Relaxed crystal structures

RbNa2CoV2O8 (P-3m1), relaxed in r2SCAN+rVV10:
{"group": "P-3m1", "cell": {"a": 5.419, "c": 6.953}, "sites": [["Rb", "1a", 0, 0, 0], ["Na", "2d", "1/3", "2/3", 0.3202], ["Co", "1b", 0, 0, 0.5], ["V", "2d", "1/3", "2/3", 0.7485], ["O", "2d", "1/3", "2/3", 0.9875], ["O", "6i", 0.163, 0.837, 0.6576]]}

KNa2CoV2O8 (P-3m1), relaxed in r2SCAN+rVV10:
{"group": "P-3m1", "cell": {"a": 5.385, "c": 6.806}, "sites": [["K", "1a", 0, 0, 0], ["Na", "2d", "1/3", "2/3", 0.3319], ["Co", "1b", 0, 0, 0.5], ["V", "2d", "1/3", "2/3", 0.7584], ["O", "2d", "1/3", "2/3", 0.0019], ["O", "6i", 0.1625, 0.8375, 0.6632]]}

KNa2CoV2O8 (P-3), relaxed in r2SCAN+rVV10:
{"group": "P-3", "cell": {"a": 5.346, "c": 6.847}, "sites": [["K", "1a", 0, 0, 0], ["Na", "2d", "1/3", "2/3", 0.3231], ["Co", "1b", 0, 0, 0.5], ["V", "2d", "1/3", "2/3", 0.7514], ["O", "2d", "1/3", "2/3", -0.0071], ["O", "6g", 0.1028, 0.3253, 0.661]]}

Na2BaPdV2O8 (P-1), relaxed in r2SCAN+rVV10:
{"group": "P-1", "cell": {"a": 5.257, "b": 6.026, "c": 7.265, "alpha": 101.48, "beta": 90.11, "gamma": 119.03}, "sites": [["Ba", "1a", 0, 0, 0], ["Pd", "1b", 0, 0, 0.5], ["Na", "2i", 0.2958, 0.5931, 0.6635], ["V", "2i", 0.6325, 0.2607, 0.7697], ["O", "2i", 0.2926, -0.0094, 0.6705], ["O", "2i", 0.9155, 0.1912, 0.722], ["O", "2i", 0.705, 0.5296, 0.6925], ["O", "2i", 0.6258, 0.3017, 1.0042]]}

K2BaPdV2O8 (P-1), relaxed in r2SCAN+rVV10:
{"group": "P-1", "cell": {"a": 5.465, "b": 6.137, "c": 7.644, "alpha": 103.22, "beta": 88.42, "gamma": 119.36}, "sites": [["Ba", "1a", 0, 0, 0], ["Pd", "1b", 0, 0, 0.5], ["K", "2i", 0.3138, 0.6104, 0.6523], ["V", "2i", 0.6342, 0.2614, 0.7801], ["O", "2i", 0.289, 0.0539, 0.6822], ["O", "2i", 0.8257, 0.1019, 0.7117], ["O", "2i", 0.7772, 0.5443, 0.7208], ["O", "2i", 0.6234, 0.2981, 1.0031]]}

Rb2BaPdV2O8 (P-1), relaxed in r2SCAN+rVV10:
{"group": "P-1", "cell": {"a": 5.491, "b": 6.193, "c": 7.725, "alpha": 101.91, "beta": 88.19, "gamma": 118.19}, "sites": [["Ba", "1a", 0, 0, 0], ["Pd", "1b", 0, 0, 0.5], ["Rb", "2i", 0.3226, 0.6192, 0.6465], ["V", "2i", 0.6394, 0.2693, 0.7821], ["O", "2i", 0.3094, 0.0923, 0.6747], ["O", "2i", 0.8338, 0.1145, 0.7092], ["O", "2i", 0.7949, 0.5611, 0.7416], ["O", "2i", 0.6065, 0.2744, 0.9979]]}

K2BaNiV2O8 (P-3m1), relaxed in r2SCAN+rVV10:
{"group": "P-3m1", "cell": {"a": 5.579, "c": 7.247}, "sites": [["K", "2d", "1/3", "2/3", 0.3444], ["Ba", "1a", 0, 0, 0], ["Ni", "1b", 0, 0, 0.5], ["V", "2d", "1/3", "2/3", 0.7612], ["O", "2d", "1/3", "2/3", 0.9928], ["O", "6i", 0.1663, 0.8337, 0.6786]]}

RbK2CoV2O8 (P-3m1), no spin, relaxed in r2SCAN+rVV10:
{"group": "P-3m1", "cell": {"a": 5.515, "c": 7.388}, "sites": [["Rb", "1a", 0, 0, 0], ["K", "2d", "1/3", "2/3", 0.3005], ["Co", "1b", 0, 0, 0.5], ["V", "2d", "1/3", "2/3", 0.7256], ["O", "2d", "1/3", "2/3", 0.9495], ["O", "6i", 0.1622, 0.8378, 0.6496]]}

RbK2CoV2O8 (C2/m), relaxed in r2SCAN+rVV10:
{"group": "C2/m", "cell": {"a": 9.657, "b": 5.676, "c": 7.398, "beta": 91.78}, "sites": [["Rb", "2a", 0, 0, 0], ["K", "4i", 0.3369, 0, 0.3142], ["Co", "2c", 0, 0, 0.5], ["V", "4i", 0.3297, 0, 0.7402], ["O", "4i", 0.1557, 0, 0.6584], ["O", "4i", 0.3342, 0, 0.9635], ["O", "8j", 0.0903, 0.254, 0.3413]]}
